Relaxed crystal structures

Hf2ZrO3 (P-62m), no spin, relaxed in r2SCAN:
{"group": "P-62m", "cell": {"a": 5.224, "c": 3.182}, "sites": [["Zr", "1a", 0, 0, 0], ["Hf", "2d", "1/3", "2/3", 0.5], ["O", "3f", 0.4132, 0, 0]]}
